Relaxed structures from a DFT study of interstitial C at the coincidence interface of NiAl(110) with O-terminated α-quartz SiO2(0001)

They can include metastable forms and reference structures, such as a clean host or a free molecule. Learned potentials proposed many of the starting structures, and made any amorphous part.

A slab (Al92CNi92O96Si40, net moment 2 μB), relaxed in r2SCAN with the first 54 atoms held:
321
Lattice="8.5906 0 0 0 20.2483 0 0 0 36.5" pbc="T T F"
Si 1.721 12.199 15.049
O 2.204 10.683 15.067
Si 1.805 7.101 15.336
Si 5.924 9.851 15.316
Si 1.688 17.089 15.341
Si 6.051 14.707 15.378
Si 6.151 19.43 15.353
Si 1.35 2.234 15.541
Si 5.831 4.633 15.468
O 5.475 0.411 16.125
O 1.165 8.38 16.137
O 6.087 8.532 16.229
O 5.422 11.062 16.289
O 6.557 13.489 16.318
O 2.344 15.921 16.283
O 1.01 3.581 16.354
O 2.326 6.003 16.386
O 5.229 15.69 16.383
O 0.728 17.831 16.438
O 6.41 18.176 16.367
O 6.87 3.853 16.504
Al 2.36 9.73 16.47
O 1.416 0.973 16.603
O 4.889 5.296 16.65
O 1.46 12.817 16.575
Al 8.49 4.444 17.481
Al 3.287 5 17.531
Al 5.874 12.322 17.498
Al 5.809 16.915 17.548
Al 3.006 16.685 17.829
Al 0.069 16.781 17.811
Al 0.117 0.612 17.944
Al 2.833 0.674 17.907
Al 5.644 0.659 17.853
Al 0.334 8.46 17.875
Al 0.188 12.48 17.932
Al 2.891 12.56 17.924
Ni 1.487 14.754 17.912
Al 5.774 8.43 17.958
Ni 4.417 14.513 18.017
Ni 7.367 14.653 18.017
Al 5.869 4.613 18.116
Ni 4.17 10.477 18.078
Ni 1.561 18.764 18.133
Ni 7.201 18.951 18.122
Ni 7.101 2.482 18.219
Ni 1.925 3.15 18.195
Ni 1.363 6.28 18.234
Ni 4.206 18.799 18.171
Ni 4.3 2.659 18.31
Ni 7.466 6.517 18.319
Ni 7.521 10.481 18.267
Ni 2.962 8.428 18.371
Ni 1.549 10.507 18.466
O 3.618 18.619 6.504
O 4.514 12.817 6.594
O 8.091 16.009 6.604
O 0.291 10.149 6.72
O 0.008 0.394 6.843
O 4.613 2.854 6.845
O 8.557 5.292 6.85
O 4.348 7.27 6.87
O 5.251 11.875 7.678
O 0.922 4.362 7.766
O 5.013 16.925 7.787
O 0.911 19.724 7.815
O 5.272 1.83 7.906
O 0.965 9.304 7.918
Si 7.526 16.325 8.049
Si 3.848 18.122 8.017
O 5.217 6.63 8.068
Si 4.05 12.869 8.143
Si 8.335 10.337 8.232
O 6.292 17.477 8.171
Si 8.287 0.369 8.429
Si 4.066 2.819 8.365
Si 8.296 5.201 8.44
Si 3.971 7.627 8.402
O 2.629 12.287 8.579
O 6.916 9.771 8.677
O 6.961 14.956 8.741
O 2.579 17.402 8.699
O 2.621 2.279 8.757
O 7.056 4.423 9.071
O 2.669 7.04 9.105
O 4.365 9.041 9.065
O 0.115 11.643 9.105
O 4.423 14.099 9.107
O 8.553 17.045 9.089
O 4.403 19.228 9.072
O 7.015 19.92 9.057
O 0.129 1.6 9.385
O 4.447 3.979 9.424
O 0.092 6.423 9.421
Si 5.735 9.573 9.749
Si 1.529 12.128 9.747
Si 5.808 14.619 9.794
Si 1.382 17.335 9.763
Si 5.695 19.638 9.929
Si 1.565 2.074 9.953
Si 5.845 4.386 10.13
Si 1.427 6.998 10.13
O 5.404 10.953 10.513
O 1.348 13.518 10.525
O 1.287 18.725 10.611
O 5.352 0.792 10.682
O 1.101 8.477 10.689
O 5.471 15.913 10.69
O 1.328 3.46 10.762
O 5.668 5.838 10.815
O 6.234 8.461 10.813
O 2.007 10.986 10.79
O 6.308 13.432 10.778
O 1.71 16.149 10.815
O 2.147 0.959 10.963
O 6.001 18.515 11.058
O 6.157 3.275 11.268
O 1.823 5.999 11.356
Si 1.654 9.666 11.636
Si 5.83 12.112 11.555
Si 1.588 14.736 11.551
Si 6.063 7.129 11.69
Si 5.788 17.074 11.746
Si 1.777 19.813 11.689
Si 5.725 1.824 11.849
Si 1.515 4.524 11.953
O 3.014 9.156 12.33
O 2.977 14.538 12.372
O 7.461 6.892 12.469
O 7.064 11.632 12.46
O 4.531 12.423 12.474
O 0.285 14.746 12.535
O 3.07 19.315 12.512
O 7.151 16.767 12.577
O 4.382 2.006 12.743
O 0.517 10.004 12.728
O 4.487 17.106 12.73
O 0.581 20.116 12.73
O 6.929 1.28 12.767
O 0.125 4.592 12.815
O 4.873 7.339 12.763
O 2.749 4.113 12.926
Si 3.886 13.627 13.338
Si 3.948 8.472 13.431
Si 8.174 15.881 13.444
Si 8.121 11.024 13.493
Si 3.876 18.369 13.533
Si 8.121 0.66 13.641
Si 8.047 5.868 13.561
Si 3.683 3.058 13.719
O 0.822 16.733 14.042
O 4.851 9.607 14.132
O 5.101 14.361 14.114
O 5.176 19.108 14.118
O 0.358 12.251 14.181
O 0.23 1.9 14.435
O 0.664 6.548 14.374
O 4.873 3.827 14.5
O 2.901 13.115 14.499
O 6.825 5.526 14.576
O 3.068 7.731 14.569
O 7.354 10.218 14.659
O 7.587 19.859 14.744
O 2.796 2.309 14.84
O 7.402 15.331 14.755
O 2.925 17.975 14.787
Ni 7.175 16.688 19.713
Ni 4.479 12.611 19.771
Ni 7.213 12.613 19.832
Ni 1.525 16.648 19.84
Ni 4.456 16.677 19.769
Ni 7.223 0.531 19.93
Al 0.121 14.615 19.901
Al 2.965 14.632 19.871
Al 5.849 14.64 19.899
Ni 1.515 0.436 19.99
Ni 4.36 0.492 19.997
Al 0.155 2.539 19.968
Ni 7.338 4.531 20.023
Ni 4.3 4.554 20.018
Al 5.811 6.526 20.04
Al 2.989 6.609 20.007
Ni 7.273 8.543 19.995
Al 5.837 10.585 19.983
Ni 1.554 12.588 20.024
Al 0.062 18.698 19.981
Al 5.8 18.742 19.988
Al 5.797 2.543 20.134
Ni 1.558 4.575 20.142
Ni 4.519 8.578 20.125
Al 2.92 18.689 20.053
Al 2.914 2.478 20.181
Al 0.157 6.565 20.218
Ni 1.477 8.588 20.244
Al 0.077 10.591 20.239
Al 3.059 10.553 20.17
Ni 1.546 14.624 21.887
Ni 4.416 14.647 21.897
Ni 7.24 14.631 21.914
Al 0.065 16.645 21.878
Al 2.978 16.645 21.886
Al 5.832 16.664 21.893
Al 0.078 0.469 22.012
Al 5.827 0.469 22.028
Ni 7.281 2.49 22.042
Ni 4.408 6.532 22.05
Al 0.078 12.63 22.018
Al 3.017 12.624 22.004
Al 5.819 12.627 21.961
Ni 1.485 18.671 22
Ni 4.404 18.674 21.993
Ni 7.246 18.689 22
Al 2.942 0.456 22.053
Ni 1.483 2.491 22.094
Ni 4.392 2.486 22.101
Al 0.102 4.52 22.119
Al 2.966 4.523 22.128
Al 5.83 4.513 22.077
Ni 7.231 6.519 22.092
Ni 1.588 6.553 22.14
Al 2.999 8.564 22.13
Al 5.864 8.555 22.103
Ni 1.568 10.601 22.14
Ni 4.455 10.591 22.112
Ni 7.204 10.615 22.114
Al 0.076 8.565 22.155
Al 0.098 14.629 23.947
Ni 1.53 16.642 23.868
Ni 4.4 16.674 23.945
Ni 1.55 12.603 24.04
Al 2.965 14.632 23.952
Al 5.819 14.646 23.962
Ni 7.239 16.652 23.952
Al 0.105 18.685 24.007
Al 2.93 18.691 23.991
Al 5.827 18.683 24.018
Ni 7.256 0.44 24.084
Ni 1.509 0.483 24.069
Ni 4.401 0.46 24.058
Al 0.085 2.504 24.113
Al 2.953 2.495 24.102
Al 5.844 2.476 24.107
Ni 4.418 4.489 24.144
Al 0.1 6.543 24.127
Al 3 6.537 24.146
Al 5.819 6.531 24.137
Ni 4.422 8.562 24.125
Ni 7.257 8.563 24.145
Al 0.09 10.594 24.103
Al 2.99 10.596 24.107
Al 5.835 10.601 24.13
Ni 4.424 12.616 24.101
Ni 7.216 12.62 24.055
Ni 1.528 4.538 24.156
Ni 7.252 4.52 24.166
Ni 1.539 8.572 24.159
Al 0.185 16.655 25.879
Al 2.908 16.67 25.919
Al 0.079 12.623 26.012
Ni 1.527 14.617 25.994
Ni 4.362 14.689 25.963
Ni 7.28 14.67 25.955
Al 5.779 16.672 26.03
Ni 4.313 18.691 25.952
Ni 7.33 18.672 26.01
Al 5.824 0.399 26.117
Al 0.109 0.486 26.085
Al 2.958 0.482 26.067
Ni 1.537 2.506 26.115
Ni 4.403 2.479 26.122
Ni 7.253 2.483 26.136
Ni 1.566 6.56 26.124
Ni 7.244 6.551 26.132
Al 2.993 8.585 26.132
Al 5.818 8.58 26.139
Ni 1.531 10.594 26.095
Ni 4.412 10.617 26.096
Ni 7.255 10.607 26.111
Al 2.998 12.622 26.112
Ni 1.533 18.72 26.079
Al 0.105 4.543 26.19
Al 2.976 4.517 26.153
Al 5.822 4.521 26.188
Ni 4.4 6.552 26.202
Al 0.102 8.548 26.18
Al 5.777 12.719 26.244
Ni 7.434 16.788 27.732
Ni 1.485 12.641 27.921
Ni 4.196 16.589 27.889
Ni 5.749 18.561 27.895
Ni 1.569 0.474 28.006
Ni 7.276 0.502 28.044
Ni 7.359 12.574 27.975
Ni 5.9 14.763 28.036
Ni 1.523 16.718 27.966
Ni 4.367 0.512 28.052
Ni 1.567 4.484 28.073
Ni 0.12 6.473 28.103
Ni 1.576 8.63 28.081
Ni 7.245 8.65 28.087
Ni 4.383 8.662 28.071
Al 0.07 14.591 28.115
Al 2.986 14.58 28.075
Al 3.065 18.701 28.131
Al 0.119 2.478 28.233
Al 2.971 2.504 28.246
Al 5.822 2.469 28.182
Ni 7.253 4.491 28.163
Ni 4.369 4.584 28.174
Al 5.906 6.652 28.224
Al 0.134 10.643 28.222
Al 5.842 10.636 28.161
Al 2.955 10.676 28.162
Al 0.081 18.786 28.167
Al 2.879 6.583 28.271
C 7.196 15.441 29.244
Al 5.808 16.842 29.569
Al 5.858 19.877 29.715
Al 0.108 7.995 29.789
Al 0.08 16.568 29.91
Al 5.83 4.565 30.009

A slab (Al92CNi92O96Si40, net moment 2 μB), relaxed in r2SCAN with the first 54 atoms held:
321
Lattice="8.5906 0 0 0 20.2483 0 0 0 36.5" pbc="T T F"
Si 1.721 12.199 15.049
O 2.204 10.683 15.067
Si 1.805 7.101 15.336
Si 5.924 9.851 15.316
Si 1.688 17.089 15.341
Si 6.051 14.707 15.378
Si 6.151 19.43 15.353
Si 1.35 2.234 15.541
Si 5.831 4.633 15.468
O 5.475 0.411 16.125
O 1.165 8.38 16.137
O 6.087 8.532 16.229
O 5.422 11.062 16.289
O 6.557 13.489 16.318
O 2.344 15.921 16.283
O 1.01 3.581 16.354
O 2.326 6.003 16.386
O 5.229 15.69 16.383
O 0.728 17.831 16.438
O 6.41 18.176 16.367
O 6.87 3.853 16.504
Al 2.36 9.73 16.47
O 1.416 0.973 16.603
O 4.889 5.296 16.65
O 1.46 12.817 16.575
Al 8.49 4.444 17.481
Al 3.287 5 17.531
Al 5.874 12.322 17.498
Al 5.809 16.915 17.548
Al 3.006 16.685 17.829
Al 0.069 16.781 17.811
Al 0.117 0.612 17.944
Al 2.833 0.674 17.907
Al 5.644 0.659 17.853
Al 0.334 8.46 17.875
Al 0.188 12.48 17.932
Al 2.891 12.56 17.924
Ni 1.487 14.754 17.912
Al 5.774 8.43 17.958
Ni 4.417 14.513 18.017
Ni 7.367 14.653 18.017
Al 5.869 4.613 18.116
Ni 4.17 10.477 18.078
Ni 1.561 18.764 18.133
Ni 7.201 18.951 18.122
Ni 7.101 2.482 18.219
Ni 1.925 3.15 18.195
Ni 1.363 6.28 18.234
Ni 4.206 18.799 18.171
Ni 4.3 2.659 18.31
Ni 7.466 6.517 18.319
Ni 7.521 10.481 18.267
Ni 2.962 8.428 18.371
Ni 1.549 10.507 18.466
O 3.62 18.619 6.503
O 4.514 12.817 6.594
O 8.093 16.004 6.605
O 0.29 10.148 6.721
O 0.007 0.394 6.843
O 4.614 2.853 6.846
O 8.556 5.292 6.85
O 4.348 7.269 6.87
O 5.251 11.876 7.678
O 0.922 4.362 7.766
O 5.013 16.924 7.787
O 0.91 19.724 7.815
O 5.272 1.829 7.908
O 0.965 9.303 7.919
Si 7.526 16.323 8.05
Si 3.849 18.122 8.016
O 5.217 6.63 8.069
Si 4.05 12.869 8.143
Si 8.335 10.336 8.233
O 6.292 17.475 8.17
Si 8.287 0.369 8.429
Si 4.066 2.82 8.366
Si 8.296 5.2 8.44
Si 3.971 7.626 8.402
O 2.628 12.287 8.579
O 6.916 9.77 8.678
O 6.961 14.954 8.742
O 2.58 17.402 8.697
O 2.62 2.279 8.757
O 7.056 4.423 9.072
O 2.669 7.039 9.105
O 4.365 9.04 9.066
O 0.115 11.642 9.105
O 4.423 14.098 9.108
O 8.553 17.043 9.089
O 4.403 19.228 9.071
O 7.016 19.919 9.058
O 0.128 1.6 9.385
O 4.447 3.98 9.425
O 0.092 6.423 9.422
Si 5.734 9.573 9.749
Si 1.528 12.127 9.747
Si 5.807 14.617 9.796
Si 1.383 17.334 9.763
Si 5.695 19.638 9.93
Si 1.565 2.074 9.953
Si 5.845 4.386 10.13
Si 1.427 6.998 10.13
O 5.403 10.953 10.512
O 1.347 13.517 10.525
O 1.287 18.724 10.611
O 5.352 0.792 10.683
O 1.101 8.476 10.689
O 5.47 15.912 10.691
O 1.327 3.46 10.763
O 5.668 5.838 10.816
O 6.233 8.461 10.814
O 2.007 10.986 10.79
O 6.307 13.432 10.78
O 1.714 16.148 10.814
O 2.147 0.958 10.962
O 5.999 18.515 11.058
O 6.157 3.275 11.268
O 1.822 5.998 11.356
Si 1.655 9.666 11.636
Si 5.829 12.111 11.556
Si 1.589 14.736 11.551
Si 6.063 7.129 11.69
Si 5.788 17.074 11.747
Si 1.777 19.813 11.688
Si 5.725 1.824 11.849
Si 1.515 4.523 11.953
O 3.014 9.155 12.329
O 2.978 14.536 12.371
O 7.461 6.892 12.469
O 7.065 11.63 12.46
O 4.532 12.421 12.476
O 0.285 14.746 12.534
O 3.07 19.315 12.513
O 7.15 16.767 12.577
O 4.381 2.006 12.743
O 0.518 10.002 12.729
O 4.487 17.105 12.73
O 0.58 20.116 12.729
O 6.928 1.28 12.767
O 0.124 4.591 12.815
O 4.873 7.338 12.764
O 2.749 4.113 12.926
Si 3.886 13.626 13.338
Si 3.949 8.472 13.431
Si 8.174 15.881 13.443
Si 8.122 11.023 13.493
Si 3.876 18.369 13.533
Si 8.121 0.66 13.641
Si 8.047 5.868 13.562
Si 3.683 3.058 13.72
O 0.822 16.733 14.042
O 4.851 9.607 14.132
O 5.102 14.36 14.113
O 5.176 19.107 14.118
O 0.359 12.251 14.18
O 0.23 1.899 14.435
O 0.664 6.548 14.374
O 4.873 3.827 14.5
O 2.901 13.115 14.499
O 6.825 5.527 14.576
O 3.068 7.731 14.57
O 7.354 10.218 14.66
O 7.587 19.859 14.744
O 2.796 2.309 14.84
O 7.402 15.331 14.755
O 2.925 17.975 14.787
Ni 7.175 16.691 19.715
Ni 4.48 12.611 19.766
Ni 7.213 12.614 19.832
Ni 1.525 16.649 19.845
Ni 4.454 16.677 19.771
Ni 7.223 0.531 19.928
Al 0.118 14.62 19.903
Al 2.966 14.634 19.873
Al 5.848 14.643 19.902
Ni 1.519 0.436 19.99
Ni 4.36 0.492 19.995
Al 0.158 2.539 19.965
Ni 7.34 4.529 20.025
Ni 4.303 4.555 20.02
Al 5.815 6.527 20.042
Al 2.991 6.61 20.007
Ni 7.274 8.547 19.991
Al 5.836 10.587 19.979
Ni 1.551 12.592 20.021
Al 0.064 18.699 19.986
Al 5.799 18.742 19.991
Al 5.797 2.544 20.132
Ni 1.558 4.576 20.14
Ni 4.519 8.577 20.128
Al 2.92 18.688 20.058
Al 2.915 2.479 20.177
Al 0.156 6.566 20.219
Ni 1.477 8.588 20.242
Al 0.077 10.593 20.236
Al 3.06 10.555 20.167
Ni 1.541 14.633 21.887
Ni 7.237 14.64 21.922
Ni 4.414 14.656 21.902
Al 0.063 16.653 21.889
Al 2.976 16.653 21.899
Al 5.83 16.672 21.901
Al 0.086 0.472 22.008
Al 5.82 0.474 22.024
Ni 7.287 2.487 22.033
Al 0.076 12.638 22.015
Al 3.015 12.631 21.993
Al 5.819 12.634 21.956
Ni 1.491 18.678 22.016
Ni 4.4 18.68 21.999
Ni 7.246 18.698 22.005
Al 2.947 0.46 22.052
Ni 1.489 2.497 22.09
Ni 4.391 2.5 22.094
Al 0.104 4.524 22.12
Al 2.967 4.53 22.124
Al 5.836 4.518 22.076
Ni 4.411 6.54 22.053
Ni 7.234 6.52 22.1
Ni 1.589 6.554 22.138
Al 2.997 8.568 22.129
Al 5.867 8.559 22.103
Ni 1.567 10.604 22.132
Ni 4.456 10.596 22.106
Ni 7.203 10.618 22.102
Al 0.077 8.569 22.154
Al 2.952 14.644 23.942
Ni 1.52 16.659 23.891
Ni 7.252 0.459 24.046
Ni 1.55 12.614 24.027
Al 0.095 14.644 23.958
Al 5.822 14.655 23.966
Ni 4.401 16.681 23.964
Ni 7.229 16.668 23.97
Al 0.102 18.696 24.016
Al 2.941 18.699 24.02
Al 5.816 18.69 24.025
Ni 1.532 0.494 24.066
Ni 4.395 0.473 24.063
Al 0.095 2.513 24.102
Al 2.962 2.501 24.102
Al 5.844 2.487 24.096
Ni 4.421 4.506 24.13
Al 0.103 6.549 24.132
Al 3.001 6.547 24.144
Al 5.826 6.54 24.141
Ni 4.422 8.57 24.124
Ni 7.263 8.573 24.149
Al 0.092 10.602 24.094
Al 2.985 10.6 24.1
Al 5.837 10.61 24.122
Ni 4.415 12.624 24.081
Ni 7.221 12.634 24.051
Ni 1.537 4.543 24.155
Ni 7.257 4.522 24.178
Ni 1.537 8.58 24.159
Ni 4.33 14.676 25.921
Al 0.159 16.668 25.91
Al 2.898 16.676 25.93
Al 0.117 0.495 26.036
Al 0.089 12.631 25.997
Ni 1.531 14.628 26.011
Ni 7.281 14.679 25.992
Ni 4.338 18.681 26.02
Ni 7.305 18.684 25.996
Al 5.826 0.411 26.09
Al 2.984 0.474 26.113
Ni 1.554 2.505 26.11
Ni 4.413 2.475 26.123
Ni 7.26 2.523 26.106
Al 2.989 4.518 26.145
Ni 1.579 6.567 26.125
Ni 7.246 6.557 26.148
Al 2.991 8.593 26.131
Al 5.82 8.588 26.137
Ni 1.525 10.599 26.099
Ni 4.406 10.613 26.083
Ni 7.261 10.616 26.103
Al 2.986 12.615 26.096
Al 5.773 16.652 26.077
Ni 1.516 18.725 26.103
Al 5.819 4.535 26.184
Al 0.123 4.557 26.195
Ni 4.4 6.561 26.2
Al 0.105 8.551 26.183
Al 5.771 12.706 26.198
Ni 7.441 16.651 27.808
Ni 7.32 0.641 27.933
Ni 1.469 12.646 27.925
Ni 7.346 12.614 27.943
Ni 4.129 16.558 27.913
Ni 1.532 0.466 27.999
Ni 5.806 14.683 27.95
Ni 1.496 16.662 27.985
Ni 5.767 18.456 27.952
Ni 4.487 0.431 28.11
Ni 1.61 4.491 28.07
Ni 0.139 6.482 28.105
Ni 1.579 8.648 28.085
Ni 4.384 8.679 28.069
Ni 7.242 8.663 28.087
Al 3.01 14.523 28.072
Al 0.05 14.604 28.135
Al 0.149 2.533 28.227
Al 2.997 2.458 28.237
Al 5.823 2.497 28.175
Ni 7.249 4.523 28.158
Ni 4.367 4.578 28.173
Al 5.895 6.67 28.226
Al 0.115 10.659 28.219
Al 2.955 10.693 28.161
Al 5.84 10.66 28.151
Al 3.015 18.684 28.174
Al 8.568 18.814 28.154
Al 2.888 6.6 28.274
Al 5.771 16.476 29.533
C 7.132 17.96 29.546
Al 6.328 19.835 29.689
Al 0.105 8.011 29.787
Al 0.126 16.816 29.928
Al 5.83 4.593 30.008

A slab (Al92CNi92O96Si40, net moment 2 μB), relaxed in r2SCAN with the first 54 atoms held:
321
Lattice="8.5906 0 0 0 20.2483 0 0 0 36.5" pbc="T T F"
Si 1.721 12.199 15.049
O 2.204 10.683 15.067
Si 1.805 7.101 15.336
Si 5.924 9.851 15.316
Si 1.688 17.089 15.341
Si 6.051 14.707 15.378
Si 6.151 19.43 15.353
Si 1.35 2.234 15.541
Si 5.831 4.633 15.468
O 5.475 0.411 16.125
O 1.165 8.38 16.137
O 6.087 8.532 16.229
O 5.422 11.062 16.289
O 6.557 13.489 16.318
O 2.344 15.921 16.283
O 1.01 3.581 16.354
O 2.326 6.003 16.386
O 5.229 15.69 16.383
O 0.728 17.831 16.438
O 6.41 18.176 16.367
O 6.87 3.853 16.504
Al 2.36 9.73 16.47
O 1.416 0.973 16.603
O 4.889 5.296 16.65
O 1.46 12.817 16.575
Al 8.49 4.444 17.481
Al 3.287 5 17.531
Al 5.874 12.322 17.498
Al 5.809 16.915 17.548
Al 3.006 16.685 17.829
Al 0.069 16.781 17.811
Al 0.117 0.612 17.944
Al 2.833 0.674 17.907
Al 5.644 0.659 17.853
Al 0.334 8.46 17.875
Al 0.188 12.48 17.932
Al 2.891 12.56 17.924
Ni 1.487 14.754 17.912
Al 5.774 8.43 17.958
Ni 4.417 14.513 18.017
Ni 7.367 14.653 18.017
Al 5.869 4.613 18.116
Ni 4.17 10.477 18.078
Ni 1.561 18.764 18.133
Ni 7.201 18.951 18.122
Ni 7.101 2.482 18.219
Ni 1.925 3.15 18.195
Ni 1.363 6.28 18.234
Ni 4.206 18.799 18.171
Ni 4.3 2.659 18.31
Ni 7.466 6.517 18.319
Ni 7.521 10.481 18.267
Ni 2.962 8.428 18.371
Ni 1.549 10.507 18.466
O 3.619 18.619 6.503
O 4.514 12.818 6.594
O 8.092 16.007 6.604
O 0.291 10.148 6.721
O 0.012 0.39 6.844
O 4.61 2.857 6.843
O 8.557 5.291 6.85
O 4.348 7.27 6.87
O 5.251 11.876 7.677
O 0.922 4.361 7.766
O 5.012 16.925 7.787
O 0.913 19.722 7.819
O 5.271 1.832 7.902
O 0.965 9.303 7.919
Si 7.526 16.324 8.048
Si 3.848 18.123 8.015
O 5.217 6.63 8.068
Si 4.05 12.87 8.143
Si 8.335 10.337 8.233
O 6.291 17.476 8.168
Si 8.289 0.367 8.43
Si 4.065 2.821 8.364
Si 8.296 5.2 8.44
Si 3.971 7.627 8.402
O 2.628 12.288 8.579
O 6.916 9.771 8.678
O 6.961 14.955 8.741
O 2.579 17.403 8.698
O 2.62 2.279 8.757
O 7.056 4.423 9.072
O 2.669 7.04 9.105
O 4.365 9.041 9.066
O 0.115 11.643 9.106
O 4.423 14.1 9.107
O 8.552 17.044 9.089
O 4.403 19.228 9.07
O 7.015 19.919 9.057
O 0.129 1.599 9.385
O 4.447 3.979 9.424
O 0.092 6.423 9.422
Si 5.734 9.573 9.749
Si 1.529 12.127 9.747
Si 5.807 14.618 9.795
Si 1.381 17.335 9.763
Si 5.695 19.638 9.929
Si 1.565 2.074 9.953
Si 5.845 4.386 10.13
Si 1.427 6.998 10.13
O 5.404 10.953 10.513
O 1.348 13.517 10.526
O 1.286 18.724 10.611
O 5.352 0.792 10.682
O 1.101 8.476 10.689
O 5.471 15.913 10.69
O 1.327 3.46 10.763
O 5.668 5.838 10.815
O 6.234 8.46 10.813
O 2.008 10.985 10.789
O 6.308 13.432 10.778
O 1.711 16.149 10.814
O 2.147 0.958 10.963
O 6 18.515 11.057
O 6.157 3.275 11.268
O 1.823 5.998 11.356
Si 1.655 9.666 11.635
Si 5.829 12.112 11.555
Si 1.588 14.736 11.551
Si 6.063 7.129 11.69
Si 5.788 17.074 11.746
Si 1.777 19.813 11.689
Si 5.725 1.824 11.849
Si 1.515 4.523 11.953
O 3.013 9.156 12.33
O 2.977 14.538 12.373
O 7.461 6.892 12.469
O 7.063 11.633 12.461
O 4.53 12.423 12.474
O 0.284 14.746 12.534
O 3.07 19.315 12.512
O 7.15 16.768 12.577
O 4.382 2.006 12.743
O 0.517 10.005 12.727
O 4.487 17.105 12.73
O 0.581 20.116 12.731
O 6.929 1.28 12.766
O 0.125 4.592 12.815
O 4.872 7.339 12.763
O 2.749 4.112 12.925
Si 3.885 13.627 13.338
Si 3.948 8.472 13.431
Si 8.174 15.881 13.443
Si 8.121 11.024 13.493
Si 3.876 18.368 13.533
Si 8.122 0.66 13.641
Si 8.047 5.868 13.561
Si 3.683 3.058 13.72
O 0.822 16.733 14.042
O 4.851 9.607 14.132
O 5.102 14.36 14.113
O 5.176 19.107 14.118
O 0.358 12.252 14.181
O 0.23 1.9 14.435
O 0.664 6.549 14.374
O 4.874 3.826 14.5
O 2.901 13.115 14.499
O 6.825 5.526 14.576
O 3.069 7.731 14.57
O 7.354 10.218 14.659
O 7.587 19.859 14.744
O 2.796 2.309 14.84
O 7.402 15.331 14.755
O 2.925 17.975 14.787
Ni 7.176 16.691 19.718
Ni 4.482 12.615 19.767
Ni 7.215 12.612 19.828
Ni 1.525 16.648 19.845
Ni 4.455 16.678 19.776
Ni 7.219 0.532 19.927
Al 0.12 14.618 19.903
Al 2.966 14.634 19.871
Al 5.853 14.643 19.901
Ni 1.517 0.436 19.988
Ni 4.358 0.492 19.994
Al 0.156 2.538 19.964
Ni 7.337 4.527 20.026
Ni 4.297 4.557 20.014
Al 5.811 6.527 20.039
Al 2.988 6.611 20.006
Ni 7.273 8.545 19.996
Al 5.837 10.586 19.98
Ni 1.553 12.59 20.02
Al 0.062 18.698 19.985
Al 5.799 18.742 19.993
Al 5.793 2.543 20.132
Ni 1.556 4.575 20.141
Ni 4.519 8.579 20.129
Al 2.92 18.688 20.058
Al 2.914 2.478 20.18
Al 0.156 6.566 20.218
Ni 1.477 8.589 20.243
Al 0.078 10.592 20.238
Al 3.061 10.554 20.166
Ni 1.547 14.631 21.886
Ni 4.417 14.649 21.896
Ni 7.243 14.636 21.927
Al 0.068 16.65 21.888
Al 2.977 16.649 21.901
Al 5.834 16.666 21.907
Al 0.075 0.472 22.005
Al 5.82 0.47 22.023
Ni 7.278 2.494 22.034
Al 0.087 12.634 22.014
Al 3.02 12.628 21.991
Al 5.821 12.63 21.952
Ni 1.485 18.679 22.011
Ni 4.401 18.669 22.004
Ni 7.245 18.69 22.009
Al 2.945 0.457 22.053
Ni 1.482 2.493 22.09
Ni 4.388 2.491 22.1
Al 0.102 4.523 22.117
Al 2.964 4.526 22.125
Al 5.826 4.517 22.073
Ni 4.407 6.535 22.05
Ni 7.231 6.52 22.094
Ni 1.587 6.553 22.138
Al 2.998 8.564 22.13
Al 5.866 8.557 22.104
Ni 1.576 10.601 22.134
Ni 4.456 10.587 22.106
Ni 7.203 10.62 22.109
Al 0.077 8.568 22.155
Al 0.128 14.633 23.949
Al 2.969 14.642 23.949
Ni 1.528 16.663 23.897
Ni 1.581 12.603 24.032
Ni 7.226 12.628 24.032
Al 5.82 14.65 23.964
Ni 4.4 16.676 23.968
Ni 7.25 16.658 23.978
Al 0.092 18.694 24.018
Al 2.942 18.698 24.008
Al 5.821 18.685 24.025
Ni 1.504 0.491 24.052
Ni 4.403 0.459 24.067
Ni 7.244 0.463 24.054
Al 0.081 2.511 24.104
Al 2.95 2.498 24.099
Al 5.837 2.486 24.102
Ni 4.415 4.499 24.133
Al 0.1 6.548 24.128
Al 2.996 6.541 24.145
Al 5.819 6.538 24.137
Ni 4.42 8.562 24.125
Ni 7.261 8.571 24.147
Al 0.099 10.6 24.095
Al 2.992 10.592 24.107
Al 5.837 10.604 24.123
Ni 4.414 12.611 24.077
Ni 1.526 4.541 24.153
Ni 7.248 4.53 24.161
Ni 1.539 8.574 24.159
Ni 4.346 14.69 25.944
Ni 7.319 14.662 25.924
Al 0.167 16.659 25.93
Al 2.901 16.677 25.945
Al 0.106 12.629 25.985
Ni 1.577 14.627 26.028
Ni 4.331 18.693 26.013
Ni 7.287 18.663 26.013
Al 5.829 0.41 26.112
Al 0.092 0.485 26.058
Al 2.943 0.484 26.057
Ni 1.524 2.509 26.107
Ni 4.399 2.477 26.12
Ni 7.248 2.497 26.121
Al 2.973 4.517 26.146
Ni 1.565 6.563 26.126
Ni 7.241 6.554 26.134
Al 2.99 8.587 26.135
Al 5.819 8.585 26.137
Ni 1.531 10.6 26.102
Ni 4.411 10.614 26.092
Ni 7.264 10.615 26.1
Al 3.01 12.625 26.128
Al 5.794 16.659 26.057
Ni 1.52 18.72 26.054
Al 5.815 4.525 26.183
Al 0.102 4.55 26.187
Ni 4.396 6.556 26.198
Al 0.102 8.552 26.18
Al 5.791 12.705 26.174
Ni 7.417 16.649 27.845
Ni 1.468 12.631 27.933
Ni 7.35 12.621 27.927
Ni 5.855 14.701 27.946
Ni 4.175 16.684 27.918
Ni 1.532 0.483 27.986
Ni 4.355 0.485 28.03
Ni 7.288 0.505 28.035
Ni 1.476 16.703 28.022
Ni 5.798 18.508 27.984
Ni 1.57 4.489 28.067
Ni 0.116 6.475 28.102
Ni 1.57 8.636 28.086
Ni 4.387 8.671 28.071
Ni 7.242 8.652 28.087
Al 5.848 10.654 28.147
Al 0.073 14.597 28.062
Al 2.98 18.744 28.143
Al 0.045 18.764 28.095
Al 0.109 2.492 28.224
Al 2.962 2.493 28.235
Al 5.814 2.466 28.169
Ni 7.245 4.495 28.156
Ni 4.359 4.578 28.168
Al 5.898 6.654 28.222
Al 0.107 10.655 28.216
Al 2.952 10.675 28.164
Al 2.973 14.516 28.222
Al 2.879 6.59 28.27
C 4.581 15.295 29.11
Al 5.878 16.7 29.698
Al 5.836 19.963 29.703
Al 0.101 7.997 29.791
Al 8.549 16.673 29.927
Al 5.82 4.556 29.999
